Relaxed structures: P41212 SiO2(101) on I-42d CuBS2(103)

2 cells of SiO2(101) on 2 of CuBS2(103), with [010] along [010]; the film is strained by +3.1% and +0.4% in the plane and +0.4% along its normal. The learned potential PET-MAD placed the film on the substrate, for up to three pairs of terminations. DFT then relaxed up to 6 Å on each side of the interface, with the rest of the substrate held and the rest of the film rigid, and the same atoms of each slab alone.

The interface (28 B, 28 Cu, 80 O, 56 S and 40 Si atoms), relaxed in r2SCAN+rVV10:
232
Lattice="4.9743 0 0 0 17.4331 0 0 0 51.2" pbc="T T F"
S 4.238 2.292 6.545
S 1.751 11.009 6.545
Cu 2.61 3.634 6.788
Cu 0.122 12.35 6.788
S 1.152 7.346 6.928
S 3.639 16.063 6.928
Cu 2.885 0.681 7.303
Cu 0.398 9.398 7.303
S 0.986 4.412 7.924
S 3.473 13.129 7.924
B 0.377 6.157 7.985
B 2.864 14.873 7.985
B 4.932 2.713 8.251
B 2.445 11.429 8.251
S 1.232 1.282 8.713
Cu 2.366 8.104 8.744
S 3.719 9.999 8.713
Cu 4.853 16.821 8.744
S 4.014 6.516 9.252
S 1.527 15.232 9.252
Cu 2.5 4.856 9.544
Cu 0.013 13.572 9.544
S 3.738 2.974 9.771
S 1.251 11.691 9.771
B 2.47 1.548 10.196
B 4.957 10.265 10.196
S 0.994 8.628 10.517
S 3.481 17.345 10.517
B 4.972 7.001 10.877
B 2.485 15.717 10.877
S 1.248 5.566 11.308
S 3.735 14.282 11.308
Cu 0.002 3.692 11.504
Cu 2.489 12.409 11.504
S 1.507 2.048 11.817
S 3.994 10.764 11.817
Cu 0 0.401 12.139
Cu 2.487 9.117 12.139
S 3.731 7.245 12.324
S 1.244 15.962 12.324
B 2.487 5.824 12.782
B 0 14.54 12.782
S 3.468 4.177 13.103
S 0.981 12.893 13.103
B 2.487 2.53 13.424
B 0 11.246 13.424
S 3.731 1.108 13.882
S 1.244 9.825 13.882
Cu 0 7.953 14.067
Cu 2.487 16.669 14.067
S 1.507 6.306 14.389
S 3.994 15.022 14.389
Cu 0 4.659 14.71
Cu 2.487 13.375 14.71
S 1.244 2.787 14.896
S 3.731 11.504 14.896
B 0 1.365 15.353
B 2.487 10.082 15.353
S 3.468 8.435 15.675
S 0.981 17.151 15.675
B 2.487 6.788 15.996
B 0 15.505 15.996
S 3.731 5.366 16.453
S 1.244 14.083 16.453
Cu 2.487 3.494 16.639
Cu 0 12.211 16.639
S 3.994 1.847 16.96
S 1.507 10.564 16.96
Cu 2.487 0.2 17.282
Cu 0 8.917 17.282
S 1.244 7.045 17.467
S 3.731 15.762 17.467
B 0 5.623 17.924
B 2.487 14.34 17.924
S 0.981 3.976 18.246
S 3.468 12.693 18.246
B 4.971 2.335 18.558
B 2.511 11.042 18.559
S 1.213 0.879 18.979
S 3.744 9.605 19.031
Cu 2.441 7.763 19.245
Cu 4.953 16.446 19.232
S 3.958 6.13 19.53
S 1.532 14.838 19.549
Cu 2.489 4.483 19.84
Cu 0.046 13.162 19.827
S 3.685 2.582 20.009
S 1.294 11.289 20.038
B 2.436 1.15 20.418
B 0.047 9.852 20.471
S 0.976 8.2 20.891
S 3.48 16.988 20.86
B 4.863 6.546 21.216
B 2.518 15.319 21.19
S 1.125 5.09 21.506
S 3.809 13.897 21.572
Cu 2.58 12.005 21.784
Cu 4.726 3.319 21.873
S 1.437 1.727 21.996
S 4.189 10.415 22.132
Cu 0.058 17.4 22.444
Cu 2.593 8.659 22.453
S 3.656 6.749 22.747
S 1.371 15.588 22.695
B 2.164 5.378 23.094
B 0.091 14.175 23.062
B 2.749 2.177 23.224
B 0.656 10.948 23.231
S 3.35 3.835 23.549
S 1.244 12.61 23.457
S 3.417 0.779 24.197
O 1.308 5.628 24.158
S 1.549 9.654 24.175
O 4.455 14.408 24.291
Si 0.955 5.869 25.714
O 0.473 7.407 25.809
Si 4.905 14.691 25.815
O 0.486 16.222 25.824
Si 2.453 10.276 26.092
Si 3.377 1.464 26.244
O 3.716 9.31 26.37
O 2.826 11.82 26.394
O 2.983 3 26.525
O 4.836 4.898 26.467
O 2.36 5.651 26.47
O 1.026 13.72 26.53
O 3.532 14.455 26.633
O 4.855 1.192 26.827
Si 0.121 8.589 26.837
O 2.339 0.432 26.957
Si 3.349 4.517 27.029
O 1.227 9.776 27.017
Si 0.818 17.311 26.967
Si 2.496 13.293 27.053
O 0.11 7.824 28.258
O 0.45 16.516 28.319
O 3.024 4.546 28.622
O 2.629 13.195 28.665
Si 0.07 8.236 29.812
Si 0.088 16.952 29.823
O 0.385 1.101 29.888
O 0.392 9.811 29.892
Si 3.074 4.155 30.196
O 3.527 7.93 30.218
Si 3.074 12.872 30.196
O 3.527 16.646 30.218
O 4.59 3.615 30.311
O 4.59 12.331 30.311
O 2.102 2.954 30.668
O 2.102 11.67 30.668
Si 0.586 2.412 30.785
O 1.039 7.355 30.763
Si 0.586 11.129 30.785
O 1.039 16.072 30.763
O 2.884 5.476 31.113
O 2.884 14.193 31.113
Si 2.569 7.064 31.187
Si 2.569 15.78 31.187
O 0.286 1.987 32.31
O 0.286 10.704 32.31
O 2.77 7.571 32.703
O 2.77 16.287 32.703
Si 0.081 2.495 33.825
Si 0.081 11.211 33.825
O 0.396 4.082 33.898
O 0.396 12.799 33.898
O 3.527 2.203 34.248
Si 3.074 7.146 34.227
O 3.527 10.92 34.248
Si 3.074 15.862 34.227
O 4.59 6.605 34.342
O 4.59 15.321 34.342
O 2.102 5.944 34.699
O 2.102 14.66 34.699
O 1.039 1.629 34.794
Si 0.586 5.402 34.816
O 1.039 10.345 34.794
Si 0.586 14.119 34.816
O 2.884 8.466 35.144
O 2.884 17.183 35.144
Si 2.569 1.337 35.218
Si 2.569 10.054 35.218
O 0.286 4.977 36.341
O 0.286 13.694 36.341
O 2.77 1.844 36.734
O 2.77 10.561 36.734
Si 0.081 5.485 37.856
O 0.396 7.073 37.928
Si 0.081 14.201 37.856
O 0.396 15.789 37.928
Si 3.074 1.419 38.258
O 3.527 5.194 38.279
Si 3.074 10.136 38.258
O 3.527 13.91 38.279
O 4.59 0.878 38.373
O 4.59 9.595 38.373
O 2.102 0.217 38.73
O 2.102 8.934 38.73
O 1.039 4.619 38.825
Si 0.586 8.392 38.847
O 1.039 13.335 38.825
Si 0.586 17.109 38.847
O 2.884 2.733 39.191
Si 2.57 4.322 39.235
O 2.884 11.449 39.191
Si 2.57 13.038 39.235
O 0.285 8.005 40.369
O 0.285 16.722 40.369
O 2.765 4.75 40.786
O 2.765 13.467 40.786
Si 4.816 8.131 41.906
Si 4.816 16.848 41.906
O 3.296 7.684 42.038
O 3.296 16.401 42.038
O 4.922 1.089 42.225
O 4.922 9.805 42.225
Si 2.846 4.345 42.33
Si 2.846 13.062 42.33
Si 0.394 2.541 42.494
Si 0.394 11.258 42.494
O 1.899 2.983 42.553
O 4.349 3.719 42.617
O 1.899 11.7 42.553
O 4.349 12.436 42.617
O 0.84 7.366 42.857
O 0.84 16.083 42.857
O 2.542 5.505 43.337
O 2.542 14.222 43.337
Si 2.402 7.197 43.376
Si 2.402 15.913 43.376
O 2.802 7.919 44.67
O 2.802 16.635 44.67

The strained slab of P41212 SiO2(101) alone (80 O and 40 Si atoms), relaxed in r2SCAN+rVV10:
120
Lattice="4.9743 0 0 0 17.4331 0 0 0 33.6" pbc="T T F"
O 0.384 13.203 6.8
O 0.097 4.442 6.856
Si 0.463 5.327 8.043
O 0.16 7.007 8.008
Si 0.02 14.054 8.01
O 0.32 15.736 8.011
O 2.029 5.355 8.612
O 0.964 9.5 8.625
O 3.425 14.064 8.578
O 4.527 0.803 8.675
Si 3.072 1.351 8.795
Si 2.408 10.057 8.807
O 1.989 0.231 8.853
O 3.502 8.95 8.906
Si 0.004 8.202 9.003
Si 0.515 16.926 9.006
O 2.793 2.84 9.071
O 2.675 11.549 9.082
O 4.567 4.901 9.423
Si 2.425 13.195 9.44
O 0.887 13.597 9.384
Si 3.034 4.479 9.461
O 0.274 7.832 10.549
O 0.307 16.544 10.557
O 2.623 4.526 11.026
O 2.823 13.276 11
Si 0.078 8.223 12.108
Si 0.081 16.939 12.108
O 0.381 1.096 12.184
O 0.403 9.809 12.183
Si 3.07 4.154 12.513
O 3.522 7.929 12.535
Si 3.07 12.871 12.513
O 3.522 16.645 12.535
O 4.586 3.614 12.628
O 4.586 12.33 12.628
O 2.098 2.953 12.985
O 2.098 11.669 12.985
Si 0.582 2.411 13.102
O 1.035 7.354 13.08
Si 0.582 11.128 13.102
O 1.035 16.07 13.08
O 2.88 5.475 13.431
O 2.88 14.192 13.431
Si 2.564 7.063 13.504
Si 2.564 15.779 13.504
O 0.281 1.986 14.627
O 0.281 10.703 14.627
O 2.766 7.57 15.02
O 2.766 16.286 15.02
Si 0.077 2.494 16.142
Si 0.077 11.21 16.142
O 0.392 4.082 16.215
O 0.392 12.798 16.215
Si 3.07 7.145 16.544
Si 3.07 15.861 16.544
O 3.522 2.202 16.566
O 3.522 10.919 16.566
O 4.586 6.604 16.659
O 4.586 15.32 16.659
O 2.098 5.943 17.016
O 2.098 14.659 17.016
O 1.035 1.627 17.111
Si 0.582 5.401 17.133
O 1.035 10.344 17.111
Si 0.582 14.118 17.133
Si 2.564 1.336 17.535
O 2.88 8.465 17.462
Si 2.564 10.053 17.535
O 2.88 17.182 17.462
O 0.281 4.976 18.658
O 0.281 13.693 18.658
O 2.766 1.843 19.051
O 2.766 10.56 19.051
Si 0.077 5.484 20.173
O 0.392 7.072 20.246
Si 0.077 14.2 20.173
O 0.392 15.788 20.246
Si 3.07 1.418 20.575
O 3.522 5.192 20.597
Si 3.07 10.135 20.575
O 3.522 13.909 20.597
O 4.586 0.877 20.69
O 4.586 9.594 20.69
O 2.098 0.216 21.047
O 2.098 8.933 21.047
O 1.035 4.618 21.142
O 1.035 13.334 21.142
Si 0.582 8.391 21.164
Si 0.582 17.108 21.164
O 2.88 2.732 21.508
O 2.88 11.448 21.508
Si 2.565 4.321 21.553
Si 2.565 13.037 21.553
O 0.281 8.004 22.686
O 0.281 16.721 22.686
O 2.76 4.749 23.103
O 2.76 13.466 23.103
Si 4.812 8.13 24.224
Si 4.812 16.847 24.224
O 3.291 7.683 24.356
O 3.291 16.4 24.356
O 4.918 1.088 24.542
O 4.918 9.804 24.542
Si 2.842 4.344 24.648
Si 2.842 13.061 24.648
Si 0.39 2.54 24.811
Si 0.39 11.257 24.811
O 1.894 2.982 24.87
O 4.345 3.718 24.934
O 1.894 11.698 24.87
O 4.345 12.435 24.934
O 0.836 7.365 25.175
O 0.836 16.082 25.175
O 2.538 5.504 25.654
Si 2.398 7.196 25.693
O 2.538 14.221 25.654
Si 2.398 15.912 25.693
O 2.798 7.918 26.987
O 2.798 16.634 26.987

The interface (28 B, 28 Cu, 80 O, 56 S and 40 Si atoms), relaxed in r2SCAN+rVV10:
232
Lattice="4.9743 0 0 0 17.4331 0 0 0 51.84" pbc="T T F"
S 1.217 3.011 6.773
S 3.704 11.728 6.773
S 0.95 0.048 7.576
S 3.437 8.765 7.576
B 0.415 1.846 7.784
B 2.902 10.563 7.784
Cu 2.372 3.895 8.499
S 3.719 5.816 8.485
Cu 4.859 12.611 8.499
S 1.231 14.533 8.485
B 2.723 7.382 8.603
B 0.236 16.099 8.603
S 4.021 2.274 9.017
S 1.534 10.991 9.017
Cu 2.428 0.672 9.259
Cu 4.916 9.389 9.259
S 1.145 7.501 9.494
S 3.632 16.218 9.494
B 4.961 5.953 9.967
B 2.474 14.669 9.967
S 1.003 4.37 10.266
S 3.49 13.086 10.266
B 4.944 2.75 10.63
B 2.457 11.467 10.63
S 1.23 1.325 11.062
S 3.717 10.041 11.062
Cu 2.493 8.133 11.194
Cu 0.006 16.85 11.194
S 3.993 6.484 11.575
S 1.506 15.2 11.575
Cu 2.47 4.859 11.895
Cu 4.957 13.575 11.895
S 3.721 2.995 12.095
S 1.234 11.712 12.095
B 2.487 1.565 12.531
B 0 10.282 12.531
S 0.981 8.635 12.852
S 3.468 17.352 12.852
B 0 6.988 13.174
B 2.487 15.705 13.174
S 1.244 5.566 13.631
S 3.731 14.283 13.631
Cu 0 3.695 13.816
Cu 2.487 12.411 13.816
S 1.507 2.048 14.138
S 3.994 10.764 14.138
Cu 0 0.401 14.459
Cu 2.487 9.117 14.459
S 3.731 7.245 14.645
S 1.244 15.962 14.645
B 2.487 5.824 15.102
B 0 14.54 15.102
S 3.468 4.177 15.424
S 0.981 12.893 15.424
B 2.487 2.53 15.745
B 0 11.246 15.745
S 3.731 1.108 16.202
S 1.244 9.825 16.202
Cu 0 7.953 16.388
Cu 2.487 16.669 16.388
S 1.507 6.306 16.709
S 3.994 15.022 16.709
Cu 0 4.659 17.031
Cu 2.487 13.375 17.031
S 1.244 2.787 17.216
S 3.731 11.504 17.216
B 0 1.365 17.674
B 2.487 10.082 17.674
S 3.468 8.435 17.995
S 0.981 17.151 17.995
B 2.487 6.788 18.317
B 0 15.505 18.317
S 3.731 5.366 18.774
S 1.244 14.083 18.774
Cu 2.487 3.494 18.959
Cu 0 12.211 18.959
S 3.997 1.867 19.275
S 1.512 10.564 19.292
Cu 2.524 0.19 19.544
Cu 4.973 8.924 19.609
S 1.211 7.049 19.813
S 3.753 15.76 19.768
B 2.515 14.332 20.247
B 4.913 5.627 20.304
S 0.979 4.007 20.586
S 3.5 12.675 20.552
B 0.006 2.369 20.885
B 2.518 11.037 20.899
S 1.285 0.946 21.251
S 3.749 9.605 21.364
Cu 0.173 16.447 21.403
Cu 2.385 7.789 21.616
S 1.625 14.834 21.843
S 3.817 6.075 21.878
Cu 0.105 13.161 22.119
S 3.735 2.632 22.37
Cu 2.262 4.474 22.417
S 1.303 11.3 22.412
B 2.528 1.09 22.708
B 0.041 9.846 22.848
S 3.67 16.981 22.96
S 0.846 8.164 23.232
B 2.771 15.267 23.494
B 4.635 6.426 23.629
Cu 2.893 12.182 23.74
Cu 0.411 3.126 23.943
S 4.093 14.01 23.886
S 0.97 5.23 24.153
Cu 2.676 8.587 24.296
S 1.839 1.411 24.441
Cu 4.505 0.949 24.517
S 3.997 10.336 24.462
O 3.603 6.726 24.608
O 1.94 15.49 24.589
Si 3.185 6.14 26.118
Si 2.205 15.068 26.129
O 2.846 4.564 26.187
O 2.628 13.504 26.293
Si 4.96 10.414 26.432
Si 4.761 1.774 26.608
O 1.333 11.272 26.557
O 0.776 15.226 26.833
O 4.553 6.314 26.947
O 2.065 7.075 26.894
O 3.276 16.019 26.901
O 0.85 2.942 27.007
O 0.209 8.929 26.996
O 3.815 11.22 27.231
Si 2.513 12.191 27.191
O 0.235 0.379 27.337
O 3.351 2.199 27.287
Si 2.352 3.46 27.262
Si 0.582 7.422 27.505
Si 4.752 16.269 27.516
O 2.425 4.176 28.713
O 2.32 12.728 28.698
O 0.317 7.384 29.109
O 4.88 15.944 29.091
Si 2.72 3.652 30.205
Si 2.715 12.351 30.213
O 2.41 2.067 30.295
O 2.44 10.763 30.295
O 4.255 3.942 30.627
Si 4.707 7.716 30.605
O 4.255 12.659 30.627
Si 4.707 16.433 30.605
O 3.191 8.257 30.72
O 3.191 16.974 30.72
O 0.705 0.202 31.077
O 0.705 8.918 31.077
Si 2.221 0.743 31.194
O 1.768 4.517 31.172
Si 2.221 9.46 31.194
O 1.768 13.233 31.172
O 4.897 6.396 31.522
O 4.897 15.112 31.522
Si 0.238 4.808 31.596
Si 0.238 13.525 31.596
O 2.522 1.168 32.718
O 2.522 9.885 32.718
O 0.037 4.301 33.112
O 0.037 13.018 33.112
Si 2.726 0.661 34.234
Si 2.726 9.377 34.234
O 2.411 7.789 34.306
O 2.411 16.506 34.306
Si 4.707 4.726 34.636
Si 4.707 13.443 34.636
O 4.255 0.952 34.657
O 4.255 9.668 34.657
O 3.191 5.267 34.751
O 3.191 13.984 34.751
O 0.705 5.928 35.108
O 0.705 14.645 35.108
O 1.768 1.527 35.203
Si 2.221 6.47 35.225
O 1.768 10.243 35.203
Si 2.221 15.186 35.225
Si 0.238 1.818 35.627
O 4.897 3.406 35.553
Si 0.238 10.535 35.627
O 4.897 12.122 35.553
O 2.522 6.895 36.749
O 2.522 15.611 36.749
O 0.037 1.311 37.143
O 0.037 10.028 37.143
O 2.411 4.799 38.337
Si 2.726 6.387 38.265
O 2.411 13.516 38.337
Si 2.726 15.104 38.265
Si 4.707 1.736 38.667
O 4.255 6.678 38.688
Si 4.707 10.453 38.667
O 4.255 15.395 38.688
O 3.191 2.277 38.782
O 3.191 10.994 38.782
O 0.705 2.938 39.139
O 0.705 11.655 39.139
O 1.768 7.253 39.234
O 1.768 15.97 39.234
Si 2.221 3.479 39.256
Si 2.221 12.196 39.256
O 4.897 0.423 39.6
Si 0.238 7.55 39.644
O 4.897 9.139 39.6
Si 0.238 16.267 39.644
O 2.522 3.866 40.778
O 2.522 12.583 40.778
O 0.042 7.122 41.195
O 0.042 15.838 41.195
Si 2.965 3.74 42.315
Si 2.965 12.457 42.315
O 4.486 4.188 42.447
O 4.486 12.904 42.447
O 2.86 2.067 42.634
O 2.86 10.783 42.634
Si 4.936 7.527 42.739
Si 4.936 16.243 42.739
Si 2.413 0.614 42.903
Si 2.413 9.331 42.903
O 0.909 0.172 42.962
O 3.432 8.153 43.026
O 0.909 8.889 42.962
O 3.432 16.869 43.026
O 1.967 4.506 43.266
O 1.967 13.222 43.266
O 0.265 6.367 43.745
O 0.265 15.083 43.745
Si 0.405 4.675 43.785
Si 0.405 13.392 43.785
O 0.005 3.953 45.078
O 0.005 12.67 45.078
